Relaxed structures: P-4m2 AlGaAs2(001) [zincblende (100)] on I-42d SiO2(001)

8 cells of AlGaAs2(001) on 5 of SiO2(001), with [110] along [120]; the film is strained by −3.3% and −3.3% in the plane and +3.1% along its normal. The learned potential PET-MAD placed the film on the substrate, for up to three pairs of terminations. DFT then relaxed up to 6 Å on each side of the interface, with the rest of the substrate held and the rest of the film rigid, and the same atoms of each slab alone.

The slab of I-42d SiO2(001) alone (100 O and 50 Si atoms), relaxed in r2SCAN+rVV10:
150
Lattice="4.8856 9.7713 0 -9.7713 4.8856 0 0 0 32" pbc="T T F"
O -2.706 3.161 6.811
O -7.592 8.046 6.811
O -2.706 8.046 6.811
O 2.179 8.046 6.811
O -2.706 12.932 6.811
Si -7.086 4.274 7.698
Si -2.2 4.274 7.698
Si -7.086 9.159 7.698
Si -2.2 9.159 7.698
Si 2.685 9.16 7.698
O -5.567 4.529 8.114
O -0.682 4.529 8.114
O -5.567 9.415 8.114
O -0.682 9.415 8.114
O 4.204 9.415 8.114
O -7.985 5.303 8.558
O -3.099 5.303 8.558
O 1.787 5.303 8.558
O -3.099 10.188 8.558
O 1.787 10.188 8.558
Si -9.439 5.085 9.237
Si -4.553 5.085 9.237
Si 0.332 5.085 9.237
Si -4.553 9.971 9.237
Si 0.332 9.971 9.237
O -0.257 1.563 9.852
O -5.143 6.449 9.852
O -0.258 6.449 9.852
O -5.143 11.335 9.852
O -0.258 11.335 9.852
O -4.333 3.999 10.412
O 0.553 3.999 10.412
O -4.333 8.884 10.412
O 0.553 8.884 10.412
O -4.333 13.77 10.412
Si -4.828 2.606 11.046
Si 0.057 2.606 11.046
Si -4.828 7.492 11.046
Si 0.057 7.492 11.046
Si -4.828 12.377 11.046
O -1.257 2.931 11.913
O -6.142 7.817 11.913
O -1.257 7.817 11.913
O 3.629 7.817 11.913
O -1.257 12.702 11.913
O -3.687 1.95 11.976
O -8.572 6.836 11.976
O -3.687 6.836 11.976
O 1.199 6.835 11.976
O -3.687 11.721 11.976
Si -2.443 2.443 12.879
Si -7.329 7.329 12.879
Si -2.443 7.329 12.879
Si 2.443 7.329 12.879
Si -2.443 12.214 12.879
O -1.916 1.221 13.791
O -2.97 3.664 13.791
O -6.801 6.107 13.791
O -1.916 6.107 13.791
O 2.97 6.107 13.791
O -7.856 8.55 13.791
O -2.97 8.55 13.791
O 1.916 8.55 13.791
O -1.916 10.993 13.791
O -2.97 13.436 13.791
Si -7.329 4.886 14.703
Si -2.443 4.886 14.703
Si 2.443 4.886 14.703
Si -2.443 9.771 14.703
Si 2.443 9.771 14.703
O -6.107 4.359 15.616
O -1.221 4.359 15.616
O -8.55 5.413 15.616
O -3.664 5.413 15.616
O 1.221 5.413 15.616
O -6.107 9.244 15.616
O -1.221 9.244 15.616
O 3.664 9.244 15.616
O -3.664 10.299 15.616
O 1.221 10.299 15.616
Si 0 0 16.528
Si -4.886 4.886 16.528
Si 0 4.886 16.528
Si -4.886 9.771 16.528
Si 0 9.771 16.528
O -0.527 1.221 17.44
O -4.359 3.664 17.44
O 0.527 3.664 17.44
O -5.413 6.107 17.44
O -0.527 6.107 17.44
O -4.359 8.55 17.44
O 0.527 8.55 17.44
O -5.413 10.993 17.44
O -0.527 10.993 17.44
O -4.359 13.435 17.44
Si -4.886 2.443 18.352
Si 0 2.443 18.352
Si -4.886 7.329 18.352
Si 0 7.329 18.352
Si -4.886 12.214 18.352
O -1.304 12.822 19.07
O -1.266 2.964 19.191
O -3.603 6.859 19.233
O 3.658 7.91 19.238
O -3.653 11.577 19.169
O -8.573 6.848 19.315
O 1.227 6.809 19.263
O -1.174 7.876 19.329
O -3.729 2.042 19.408
O -6.055 7.631 19.421
Si -2.5 12.333 20.026
Si 2.458 7.342 20.132
Si -2.427 2.562 20.224
Si -2.438 7.37 20.189
Si -7.424 7.436 20.291
O -3.154 13.649 20.682
O 1.982 4.041 20.785
O 1.898 8.671 21.016
O -2.976 8.784 21.005
O -1.73 11.24 20.977
O -1.951 1.343 21.172
O -2.654 3.812 21.18
O 2.978 6.342 21.223
O -2.04 6.31 21.292
O -7.359 6.562 21.646
O -5.307 5.034 21.892
Si -7.018 9.79 21.924
Si -1.977 9.969 21.88
Si 2.944 9.747 21.954
O -5.522 9.194 22.139
O 4.39 9.202 22.142
O -0.525 9.337 22.092
Si -3.944 13.279 22.118
Si -2.031 4.922 22.183
O -4.08 11.744 22.188
Si 0.811 8.554 22.455
Si -4.049 8.784 22.473
Si -6.753 5.423 22.634
O -0.539 4.692 22.664
O 0.598 7.049 22.738
O -3.99 7.292 22.941
O -7.857 4.373 23.125
Si -4.504 5.769 23.149
O 1.888 9.546 23.186
O -2.909 9.698 23.182
O 1.962 4.962 23.292
O -3.114 5.003 23.405
Si 0.469 5.598 23.672
O -5.905 5.912 23.99
O 0.034 5.84 25.104

The strained slab of P-4m2 AlGaAs2(001) [zincblende (100)] alone (32 Al, 64 As and 32 Ga atoms), relaxed in r2SCAN+rVV10:
128
Lattice="4.8856 9.7713 0 -9.7713 4.8856 0 0 0 34.56" pbc="T T F"
Ga 1.732 3.551 6.83
Ga -3.153 5.995 6.832
Ga 4.174 8.436 6.831
Ga -0.71 10.879 6.831
As -3.446 1.825 6.958
As -0.417 2.835 6.958
As -8.334 4.267 6.958
As -5.302 5.279 6.96
As -1.004 6.711 6.959
As 2.025 7.72 6.958
As -5.891 9.154 6.957
As -2.859 10.164 6.959
Al 0.51 1.109 8.508
Al -4.375 3.551 8.508
Al -0.711 4.772 8.508
Al 2.953 5.994 8.508
Al -5.597 7.217 8.508
Al -1.932 8.438 8.509
Al 1.732 9.658 8.508
Al -3.154 12.101 8.508
As -2.546 4.171 9.983
As 1.124 5.374 9.982
As -7.432 6.614 9.982
As -3.761 7.817 9.982
As -0.103 9.056 9.983
As 3.567 10.259 9.982
As -4.989 11.5 9.982
As -1.319 12.703 9.982
Ga -1.933 2.329 11.431
Ga 1.731 3.551 11.444
Ga -6.819 4.773 11.431
Ga -3.154 5.994 11.444
Ga 0.51 7.215 11.432
Ga 4.174 8.437 11.444
Ga -4.376 9.658 11.431
Ga -0.711 10.88 11.444
As -0.1 2.94 12.893
As -4.986 5.383 12.893
As -1.322 6.604 12.893
As 2.342 7.825 12.893
As -6.207 9.047 12.893
As -2.543 10.268 12.893
As 1.121 11.49 12.893
As -3.765 13.932 12.893
Al 0.511 1.107 14.357
Al -4.374 3.55 14.357
Al -0.71 4.772 14.357
Al 2.954 5.993 14.357
Al -5.596 7.215 14.357
Al -1.932 8.436 14.357
Al 1.733 9.657 14.357
Al -3.153 12.1 14.357
As -2.543 4.164 15.818
As 1.121 5.385 15.818
As -7.429 6.607 15.818
As -3.765 7.828 15.818
As -0.1 9.05 15.818
As 3.564 10.271 15.818
As -4.986 11.492 15.818
As -1.322 12.714 15.818
Ga -1.933 2.331 17.281
Ga 1.731 3.553 17.281
Ga -6.819 4.774 17.281
Ga -3.155 5.995 17.281
Ga 0.509 7.217 17.281
Ga 4.174 8.438 17.281
Ga -4.376 9.66 17.281
Ga -0.712 10.881 17.281
As -0.1 2.94 18.742
As -4.986 5.383 18.742
As -1.322 6.604 18.742
As 2.342 7.825 18.742
As -6.207 9.047 18.742
As -2.543 10.268 18.742
As 1.121 11.49 18.742
As -3.765 13.932 18.742
Al 0.511 1.107 20.205
Al -4.374 3.55 20.205
Al -0.71 4.772 20.205
Al 2.954 5.993 20.205
Al -5.596 7.215 20.205
Al -1.932 8.436 20.205
Al 1.733 9.657 20.205
Al -3.153 12.1 20.205
As -2.543 4.164 21.667
As 1.121 5.385 21.667
As -7.429 6.607 21.667
As -3.765 7.828 21.667
As -0.1 9.05 21.667
As 3.564 10.271 21.667
As -4.986 11.492 21.667
As -1.322 12.714 21.667
Ga -1.933 2.331 23.13
Ga 1.731 3.553 23.13
Ga -6.819 4.774 23.13
Ga -3.155 5.995 23.13
Ga 0.509 7.217 23.13
Ga 4.174 8.438 23.13
Ga -4.376 9.66 23.13
Ga -0.712 10.881 23.13
As -0.11 2.937 24.582
As -4.996 5.379 24.582
As -1.313 6.609 24.583
As 2.332 7.822 24.582
As -6.199 9.052 24.583
As -2.553 10.265 24.582
As 1.13 11.495 24.583
As -3.756 13.937 24.583
Al 0.509 1.108 26.068
Al -4.377 3.551 26.068
Al -0.71 4.773 26.065
Al 2.952 5.994 26.068
Al -5.596 7.216 26.065
Al -1.934 8.437 26.068
Al 1.733 9.659 26.065
Al -3.153 12.102 26.065
As -2.651 4.488 27.601
As 1.228 5.06 27.6
As -7.537 6.931 27.601
As -3.658 7.503 27.6
As -0.208 9.374 27.601
As 3.671 9.945 27.6
As -5.094 11.816 27.601
As -1.215 12.388 27.6
Ga -1.934 2.331 27.668
Ga -6.819 4.774 27.668
Ga 0.509 7.217 27.668
Ga -4.377 9.66 27.668
